Relaxed structures from a DFT study of AlMe3 adsorbed on hydroxylated monoclinic HfO2(-111), with 2.3 terminal OH, 2.3 bridging OH and 2.3 H2O per nm²

They can include metastable forms and reference structures, such as a clean host or a free molecule. Learned potentials proposed many of the starting structures, and made any amorphous part.

A slab (AlC3H33Hf36O84), relaxed in r2SCAN+rVV10 with the first 54 atoms held:
157
Lattice="11.8704 0 0 -4.9449 11.0328 0 0 0 32" pbc="T T F"
H 5.781 0.335 5.001
H 0.175 4.016 5.002
H 6.436 7.677 5
H 2.74 1.61 5.149
H 3.403 8.965 5.148
O 3.085 2.509 5.249
H 2.27 3.106 5.204
H 9.008 5.277 5.155
O -2.521 6.178 5.25
H 8.532 6.772 5.204
O 3.746 9.864 5.249
H 2.93 10.46 5.204
O 6.57 0.337 5.549
O 7.226 7.679 5.548
O 0.965 4.016 5.55
H 7.351 2.435 5.778
H 1.745 6.111 5.779
H -3.86 9.795 5.774
O 7.866 3.129 6.224
O 2.26 6.805 6.224
O -3.345 10.486 6.223
O 10.631 0.476 6.784
O 5.026 4.154 6.785
O -0.58 7.831 6.784
O 4.208 0.469 6.934
O -1.397 4.146 6.936
O 4.867 7.824 6.936
Hf 9.511 2.274 7.338
Hf 3.906 5.952 7.338
Hf -1.699 9.63 7.337
Hf 3.778 2.548 7.42
Hf -1.828 6.225 7.42
Hf 4.438 9.903 7.42
O 8.237 0.675 7.487
O 2.632 4.353 7.487
O -2.974 8.031 7.483
Hf 6.253 0.118 7.598
O 1.75 1.951 7.561
Hf 0.649 3.796 7.598
O 8.016 5.628 7.565
Hf 6.913 7.473 7.598
O 2.41 9.307 7.561
Hf 0.501 0.396 7.899
Hf 6.766 4.074 7.9
Hf 1.161 7.751 7.899
O 5.815 2.093 8.199
O 0.21 5.771 8.199
O 6.476 9.449 8.198
O -0.583 2.231 8.48
O 5.682 5.909 8.48
O 0.077 9.586 8.479
O 8.479 3.11 8.806
O 2.873 6.789 8.806
O -2.731 10.466 8.805
O 3.746 2.868 9.457
O -1.858 6.541 9.453
O 4.404 10.214 9.463
O 6.625 0.165 9.84
O 1.019 3.84 9.838
O 7.281 7.537 9.844
O 0.206 0.293 10.023
O 6.464 3.972 10.026
O 0.864 7.651 10.023
Hf 5.466 1.997 10.358
Hf -0.136 5.67 10.355
Hf 6.114 9.355 10.357
O 4.2 0.411 10.542
Hf -0.269 2.301 10.623
O -1.402 4.093 10.572
Hf 5.999 5.983 10.64
O 4.858 7.769 10.572
Hf 0.395 9.655 10.613
O 9.651 1.685 10.83
Hf 8.507 3.494 10.802
Hf 2.908 7.163 10.815
O -1.56 9.046 10.845
Hf -2.692 10.862 10.799
O 4.056 5.354 10.86
Hf 2.789 3.771 11.043
Hf -2.811 7.452 11.027
Hf 8.394 0.107 11.051
O 1.76 1.815 11.39
O 8.035 5.497 11.368
O 2.426 9.166 11.387
O 7.238 1.942 11.567
O 1.633 5.615 11.565
O -3.976 9.31 11.595
O -1.107 6.569 11.932
O 4.467 2.824 11.953
O 5.173 10.251 11.956
O -0.233 2.692 12.636
O 6.048 6.427 12.646
O 0.435 10.105 12.622
O 8.872 3.573 12.921
O -2.351 10.938 12.921
O 3.257 7.245 12.951
O 8.03 0.03 13.196
O 2.435 3.692 13.199
O -3.162 7.368 13.177
Hf 1.493 1.727 13.522
Hf 7.757 5.378 13.495
Hf 2.148 9.074 13.498
O 6.451 3.833 13.579
O 0.878 7.513 13.722
Hf -3.598 9.351 13.721
Hf 7.622 2.028 13.784
Hf 2.003 5.673 13.791
O 0.253 0.154 13.852
Hf 4.492 3.254 13.98
O 0.022 5.109 13.963
Hf -1.13 6.915 13.961
Hf 5.145 10.606 13.99
O 5.685 1.431 14.136
Hf -1.271 3.523 14.119
O 6.333 8.777 14.057
Hf -0.598 10.888 14.113
Hf 5.003 7.2 14.168
O 9.669 1.604 14.425
O 4.043 5.309 14.437
O -1.628 9.021 14.471
O 3.23 1.634 14.636
O -2.371 5.334 14.62
O 3.881 9.026 14.585
O 0.386 2.645 15.209
O 6.667 6.162 15.161
O 0.965 9.857 15.197
O 7.631 2.761 15.727
H 0.905 3.308 15.687
O 1.737 5.637 15.849
H 7.176 6.568 15.868
H 1.471 10.312 15.886
O -3.863 9.382 15.963
H 6.198 3.153 16.099
O 5.231 3.492 16.087
O -0.398 7.091 16.1
H -0.06 8.002 16.113
H 5.322 4.453 16.166
H 0.429 6.51 16.172
H 7.154 9.859 16.195
O 5.69 10.616 16.186
H 10.877 0.508 16.338
H 8.186 2.334 16.384
H 2.524 5.654 16.4
H 5.575 7.849 16.425
H 7.752 0.187 16.608
H 3.79 7.641 16.622
H -3.165 9.615 16.582
C 4.726 7.912 17.122
Al 4.737 9.856 17.632
C 2.964 10.764 17.596
H 2.136 10.072 17.791
H 4.928 7.182 17.91
H 7.802 0.546 18.32
H 6.881 9.762 19.105
C 5.903 10.254 19.176
H 11.043 0.293 19.299
H 5.466 9.916 20.122

A slab (AlC3H33Hf36O84), relaxed in r2SCAN+rVV10 with the first 54 atoms held:
157
Lattice="11.8704 0 0 -4.9449 11.0328 0 0 0 32" pbc="T T F"
H 5.781 0.335 5.001
H 0.175 4.016 5.002
H 6.436 7.677 5
H 2.74 1.61 5.149
H 3.403 8.965 5.148
O 3.085 2.509 5.249
H 2.27 3.106 5.204
H 9.008 5.277 5.155
O -2.521 6.178 5.25
H 8.532 6.772 5.204
O 3.746 9.864 5.249
H 2.93 10.46 5.204
O 6.57 0.337 5.549
O 7.226 7.679 5.548
O 0.965 4.016 5.55
H 7.351 2.435 5.778
H 1.745 6.111 5.779
H -3.86 9.795 5.774
O 7.866 3.129 6.224
O 2.26 6.805 6.224
O -3.345 10.486 6.223
O 10.631 0.476 6.784
O 5.026 4.154 6.785
O -0.58 7.831 6.784
O 4.208 0.469 6.934
O -1.397 4.146 6.936
O 4.867 7.824 6.936
Hf 9.511 2.274 7.338
Hf 3.906 5.952 7.338
Hf -1.699 9.63 7.337
Hf 3.778 2.548 7.42
Hf -1.828 6.225 7.42
Hf 4.438 9.903 7.42
O 8.237 0.675 7.487
O 2.632 4.353 7.487
O -2.974 8.031 7.483
Hf 6.253 0.118 7.598
O 1.75 1.951 7.561
Hf 0.649 3.796 7.598
O 8.016 5.628 7.565
Hf 6.913 7.473 7.598
O 2.41 9.307 7.561
Hf 0.501 0.396 7.899
Hf 6.766 4.074 7.9
Hf 1.161 7.751 7.899
O 5.815 2.093 8.199
O 0.21 5.771 8.199
O 6.476 9.449 8.198
O -0.583 2.231 8.48
O 5.682 5.909 8.48
O 0.077 9.586 8.479
O 8.479 3.11 8.806
O 2.873 6.789 8.806
O -2.731 10.466 8.805
O 3.744 2.86 9.463
O -1.859 6.547 9.457
O 4.407 10.217 9.453
O 6.621 0.181 9.844
O 1.021 3.843 9.84
O 7.284 7.518 9.838
O 0.204 0.295 10.023
O 6.471 3.972 10.023
O 0.859 7.65 10.025
Hf 5.454 2 10.357
Hf -0.139 5.675 10.357
Hf 6.13 9.348 10.355
O -1.405 4.089 10.542
O 4.198 0.414 10.571
Hf -0.265 2.3 10.613
Hf 5.997 5.979 10.623
O 4.863 7.77 10.572
Hf 0.394 9.66 10.639
O 9.65 1.69 10.845
Hf 8.519 3.507 10.799
O 4.046 5.362 10.83
Hf 2.902 7.172 10.802
Hf -2.697 10.841 10.815
O -1.549 9.032 10.86
Hf 8.399 0.097 11.026
Hf -2.816 7.448 11.043
Hf 2.789 3.785 11.051
O 1.766 1.811 11.387
O 8.026 5.493 11.39
O 2.431 9.174 11.368
O 7.235 1.955 11.595
O 1.633 5.62 11.567
O -3.972 9.293 11.565
O 5.158 10.246 11.931
O 4.513 2.896 11.956
O -1.137 6.502 11.953
O -0.224 2.751 12.622
O 6.032 6.371 12.636
O 0.443 10.104 12.645
O 8.859 3.583 12.921
O 3.267 7.251 12.922
O -2.347 10.922 12.951
O 8.048 0.013 13.177
O 2.425 3.709 13.195
O -3.17 7.37 13.2
Hf 1.488 1.719 13.498
Hf 7.758 5.405 13.522
Hf 2.152 9.056 13.495
O 0.847 7.511 13.58
O 0.218 0.159 13.721
Hf 7.612 1.996 13.72
Hf 2.017 5.706 13.784
Hf -3.602 9.351 13.791
O 6.518 3.832 13.851
Hf 4.485 3.252 13.99
Hf -1.113 6.932 13.98
O 6.288 8.786 13.964
Hf 5.136 10.593 13.96
O 5.674 1.422 14.057
Hf -1.258 3.533 14.113
O 0.08 5.109 14.135
Hf 4.995 7.201 14.119
Hf -0.601 10.878 14.169
O 4.064 5.282 14.426
O -1.562 8.986 14.437
O 9.583 1.666 14.471
O 3.22 1.671 14.585
O -2.375 5.312 14.636
O 3.895 9.012 14.62
O 0.305 2.502 15.197
O 6.651 6.321 15.209
O 1.063 9.839 15.161
O 2.024 6.434 15.729
H 7.171 6.983 15.689
O -3.866 9.32 15.849
H 0.81 2.957 15.886
H 1.57 10.246 15.869
O 7.349 2.03 15.962
H 11.149 0.648 16.113
H 0.592 6.828 16.1
O -0.375 7.168 16.088
O 5.868 10.769 16.1
H 6.496 2.507 16.195
O 5.032 3.264 16.186
H -0.284 8.129 16.169
H 6.696 10.19 16.172
H 5.27 4.189 16.337
H 4.922 0.506 16.418
H 2.58 6.007 16.385
H -3.079 9.336 16.4
H 3.138 0.288 16.619
H 8.047 2.261 16.581
H 2.148 3.861 16.61
C 4.075 0.56 17.117
Al 4.081 2.502 17.634
C 2.307 3.405 17.599
H 1.481 2.711 17.792
H -0.662 10.86 17.902
H 2.197 4.219 18.323
H 6.223 2.406 19.109
C 5.245 2.898 19.179
H 5.441 3.969 19.305
H 4.806 2.558 20.124

A slab (AlC3H33Hf36O84), relaxed in r2SCAN+rVV10 with the first 54 atoms held:
157
Lattice="11.8704 0 0 -4.9449 11.0328 0 0 0 32" pbc="T T F"
H 5.781 0.335 5.001
H 0.175 4.016 5.002
H 6.436 7.677 5
H 2.74 1.61 5.149
H 3.403 8.965 5.148
O 3.085 2.509 5.249
H 2.27 3.106 5.204
H 9.008 5.277 5.155
O -2.521 6.178 5.25
H 8.532 6.772 5.204
O 3.746 9.864 5.249
H 2.93 10.46 5.204
O 6.57 0.337 5.549
O 7.226 7.679 5.548
O 0.965 4.016 5.55
H 7.351 2.435 5.778
H 1.745 6.111 5.779
H -3.86 9.795 5.774
O 7.866 3.129 6.224
O 2.26 6.805 6.224
O -3.345 10.486 6.223
O 10.631 0.476 6.784
O 5.026 4.154 6.785
O -0.58 7.831 6.784
O 4.208 0.469 6.934
O -1.397 4.146 6.936
O 4.867 7.824 6.936
Hf 9.511 2.274 7.338
Hf 3.906 5.952 7.338
Hf -1.699 9.63 7.337
Hf 3.778 2.548 7.42
Hf -1.828 6.225 7.42
Hf 4.438 9.903 7.42
O 8.237 0.675 7.487
O 2.632 4.353 7.487
O -2.974 8.031 7.483
Hf 6.253 0.118 7.598
O 1.75 1.951 7.561
Hf 0.649 3.796 7.598
O 8.016 5.628 7.565
Hf 6.913 7.473 7.598
O 2.41 9.307 7.561
Hf 0.501 0.396 7.899
Hf 6.766 4.074 7.9
Hf 1.161 7.751 7.899
O 5.815 2.093 8.199
O 0.21 5.771 8.199
O 6.476 9.449 8.198
O -0.583 2.231 8.48
O 5.682 5.909 8.48
O 0.077 9.586 8.479
O 8.479 3.11 8.806
O 2.873 6.789 8.806
O -2.731 10.466 8.805
O 3.74 2.847 9.458
O -1.864 6.528 9.464
O 4.398 10.208 9.457
O 6.619 0.161 9.836
O 1.014 3.852 9.848
O 7.282 7.514 9.841
O 0.202 0.295 10.023
O 6.468 3.97 10.022
O 0.867 7.646 10.024
Hf 5.467 1.99 10.359
Hf -0.153 5.676 10.363
Hf 6.125 9.354 10.359
O 4.206 0.413 10.6
Hf -0.268 2.3 10.634
O -1.404 4.091 10.595
Hf 6 5.97 10.614
O 4.864 7.77 10.586
Hf 0.395 9.649 10.619
O 9.65 1.683 10.827
Hf 8.511 3.482 10.815
O 4.035 5.363 10.816
Hf 2.911 7.177 10.8
O -1.56 9.035 10.816
Hf -2.702 10.838 10.807
Hf 8.393 0.099 11.04
Hf 2.795 3.77 11.031
Hf -2.814 7.458 11.049
O 1.767 1.807 11.383
O 8.034 5.482 11.394
O 2.428 9.165 11.395
O 7.233 1.936 11.57
O 1.627 5.624 11.6
O -3.975 9.294 11.563
O 4.51 2.915 11.938
O 5.16 10.263 11.937
O -1.084 6.587 11.959
O 6.004 6.33 12.625
O 0.415 10.003 12.633
O -0.242 2.686 12.652
O 3.233 7.236 12.925
O -2.366 10.899 12.935
O 8.844 3.539 12.954
O 8.033 0 13.193
O 2.438 3.676 13.184
O -3.179 7.369 13.185
Hf 1.485 1.69 13.506
Hf 7.742 5.383 13.506
Hf 2.141 9.066 13.531
Hf 1.999 5.656 13.729
O 0.227 0.132 13.791
Hf 7.603 1.974 13.806
O 6.491 3.826 13.828
Hf -3.611 9.329 13.806
O 5.613 1.42 13.92
O 0.908 7.493 13.9
O 6.269 8.765 13.914
Hf 4.473 3.223 13.975
O 0.053 5.082 14.027
Hf -1.13 6.916 14.008
Hf 5.132 10.586 13.974
Hf 4.993 7.192 14.099
Hf -0.609 10.861 14.104
Hf -1.274 3.502 14.165
O 9.647 1.61 14.459
O 3.975 5.316 14.495
O -1.562 8.981 14.467
O 3.223 1.626 14.631
O -2.382 5.328 14.567
O 3.878 8.976 14.639
O 0.42 2.543 15.181
O 6.635 6.312 15.192
O 1.054 10.02 15.196
H 7.151 6.981 15.671
H 1.569 10.702 15.657
H 0.944 3.085 15.78
O -3.934 9.173 15.842
O 7.294 1.807 15.853
O 1.708 5.601 15.961
O 5.159 3.27 16.142
O 5.811 10.622 16.134
H 5.987 2.686 16.188
H 0.852 6.057 16.204
O -0.644 6.858 16.192
H 6.641 10.042 16.191
H 11.063 0.496 16.276
H 5.484 4.172 16.273
H 8.075 1.868 16.412
H -0.38 7.768 16.391
H -3.202 9.08 16.459
H -1.014 3.727 16.567
H 2.377 5.793 16.625
H 9.097 4.103 16.654
C -1.821 4.147 17.19
Al -1.343 6.015 17.748
H 8.137 7.1 17.686
H 9.991 3.454 18.037
C -2.863 7.125 18.35
H -2.595 8.181 18.49
H 0.976 5.243 18.7
C 0.252 6.034 18.933
H 0.799 6.985 18.912
H 8.65 6.786 19.329
H -0.026 5.877 19.981

A slab (AlC3H33Hf36O84), relaxed in r2SCAN+rVV10 with the first 54 atoms held:
157
Lattice="11.8704 0 0 -4.9449 11.0328 0 0 0 32" pbc="T T F"
H 5.781 0.335 5.001
H 0.175 4.016 5.002
H 6.436 7.677 5
H 2.74 1.61 5.149
H 3.403 8.965 5.148
O 3.085 2.509 5.249
H 2.27 3.106 5.204
H 9.008 5.277 5.155
O -2.521 6.178 5.25
H 8.532 6.772 5.204
O 3.746 9.864 5.249
H 2.93 10.46 5.204
O 6.57 0.337 5.549
O 7.226 7.679 5.548
O 0.965 4.016 5.55
H 7.351 2.435 5.778
H 1.745 6.111 5.779
H -3.86 9.795 5.774
O 7.866 3.129 6.224
O 2.26 6.805 6.224
O -3.345 10.486 6.223
O 10.631 0.476 6.784
O 5.026 4.154 6.785
O -0.58 7.831 6.784
O 4.208 0.469 6.934
O -1.397 4.146 6.936
O 4.867 7.824 6.936
Hf 9.511 2.274 7.338
Hf 3.906 5.952 7.338
Hf -1.699 9.63 7.337
Hf 3.778 2.548 7.42
Hf -1.828 6.225 7.42
Hf 4.438 9.903 7.42
O 8.237 0.675 7.487
O 2.632 4.353 7.487
O -2.974 8.031 7.483
Hf 6.253 0.118 7.598
O 1.75 1.951 7.561
Hf 0.649 3.796 7.598
O 8.016 5.628 7.565
Hf 6.913 7.473 7.598
O 2.41 9.307 7.561
Hf 0.501 0.396 7.899
Hf 6.766 4.074 7.9
Hf 1.161 7.751 7.899
O 5.815 2.093 8.199
O 0.21 5.771 8.199
O 6.476 9.449 8.198
O -0.583 2.231 8.48
O 5.682 5.909 8.48
O 0.077 9.586 8.479
O 8.479 3.11 8.806
O 2.873 6.789 8.806
O -2.731 10.466 8.805
O 3.735 2.834 9.455
O -1.871 6.522 9.458
O 4.399 10.204 9.453
O 6.607 0.162 9.844
O 1.018 3.823 9.841
O 7.281 7.516 9.838
O 0.21 0.288 10.021
O 6.473 3.977 10.021
O 0.862 7.652 10.024
Hf -0.138 5.666 10.347
Hf 5.462 1.991 10.358
Hf 6.121 9.351 10.356
O 4.206 0.407 10.639
Hf -0.263 2.28 10.615
O -1.393 4.089 10.606
Hf 5.998 5.972 10.614
O 4.862 7.77 10.592
Hf 0.389 9.656 10.664
O 9.646 1.69 10.802
Hf 8.51 3.491 10.804
O 4.04 5.36 10.812
Hf 2.9 7.17 10.798
O -1.564 9.028 10.808
Hf -2.692 10.815 10.827
Hf 8.39 0.113 11.028
Hf 2.793 3.775 11.03
Hf -2.821 7.456 11.037
O 1.788 1.766 11.421
O 8.047 5.494 11.405
O 2.421 9.171 11.384
O 7.231 1.948 11.561
O 1.625 5.621 11.562
O -3.976 9.29 11.579
O 4.508 2.917 11.925
O -1.081 6.602 11.922
O 5.17 10.287 11.918
O -0.248 2.613 12.623
O 6.03 6.352 12.617
O 0.368 9.957 12.706
O 8.838 3.539 12.934
O 3.217 7.216 12.916
O -2.332 10.805 13.06
O 8.04 0.016 13.159
O 2.428 3.689 13.157
O -3.115 7.385 13.209
Hf 1.481 1.681 13.523
Hf 7.737 5.38 13.519
Hf 2.131 9.054 13.501
O 6.472 3.851 13.724
O 0.23 0.128 13.846
Hf 7.602 1.992 13.799
O 0.005 5.039 13.843
Hf 1.991 5.637 13.778
O 6.265 8.769 13.844
Hf -3.65 9.309 13.845
Hf 4.464 3.268 13.949
Hf -1.097 6.831 13.939
O 0.912 7.453 13.945
Hf 5.111 10.581 13.949
O 5.62 1.456 13.978
Hf -1.281 3.46 14.084
Hf 4.978 7.194 14.075
Hf -0.576 10.934 14.288
O 9.648 1.584 14.442
O 4.004 5.331 14.478
O 3.217 1.707 14.583
O 9.486 5.278 14.636
O 3.893 8.967 14.607
O -1.447 8.811 14.79
O 1.25 10.108 15.075
O 0.383 2.635 15.194
O 6.632 6.336 15.185
H 0.907 3.34 15.616
H 7.13 7.034 15.645
O 7.481 2.424 15.812
O 1.602 5.31 15.84
O -4.051 9.113 15.842
H 1.385 9.84 15.993
O 5.16 3.409 16.107
O 5.746 10.609 16.134
H 11.046 0.469 16.247
H 6.085 2.979 16.153
H 5.331 4.356 16.21
H 0.379 6.069 16.165
O -0.544 6.572 16.156
H 6.557 9.998 16.178
H 8.094 2.01 16.421
H 2.352 5.381 16.438
H -3.367 9.042 16.522
H 4.577 0.827 16.563
H -1.21 5.998 16.551
Al -0.878 8.88 16.582
C -1.041 11.004 16.729
H 2.894 0.39 16.758
H 1.663 8.022 16.817
C 0.938 8.586 17.416
H -2.864 7.396 17.638
H 1.464 9.471 17.804
H -0.799 10.75 17.77
C -2.239 8.252 17.92
H 0.751 7.966 18.3
H -2.912 8.991 18.37
H -1.615 7.9 18.75

The free adsorbate (AlC3H9), relaxed in r2SCAN+rVV10:
13
AlC3H9
Al -0.002 0 0.002
C -1.581 1.102 -0.326
H -2.505 0.528 -0.203
H -1.593 1.46 -1.362
H -1.648 1.981 0.318
C 0.202 -1.713 -0.914
H -0.676 -2.013 -1.49
H 0.429 -2.52 -0.211
H 1.049 -1.681 -1.609
C 1.377 0.612 1.242
H 2.299 0.029 1.198
H 1.636 1.662 1.079
H 1.013 0.554 2.275
